Relaxed structures: Y3TlP4

One point defect at a time was put into Y3TlP4: P vacancy (next to 6 Y); Y vacancy. The perfect cell has 32 atoms. Its lattice was held, and the atoms relaxed.

Y3TlP4 (Pm-3m), relaxed in PBEsol (VASP):
{"group": "Pm-3m", "cell": {"a": 5.631}, "sites": [["P", "1a", 0, 0, 0], ["P", "3c", 0, 0.5, 0.5], ["Tl", "1b", 0.5, 0.5, 0.5], ["Y", "3d", 0, 0, 0.5]]}

A neutral P vacancy (next to 6 Y) in Y3TlP4 (Pm-3m), 32-atom cell, relaxed in PBEsol (VASP):
{"group": "Im-3m", "cell": {"a": 11.262}, "sites": [["P", "6b", 0, 0, 0.5], ["P", "24h", 0, 0.2482, 0.2482], ["Tl", "8c", 0.25, 0.25, 0.25], ["Y", "12d", 0, 0.25, 0.5], ["Y", "12e", 0, 0, 0.2572]]}
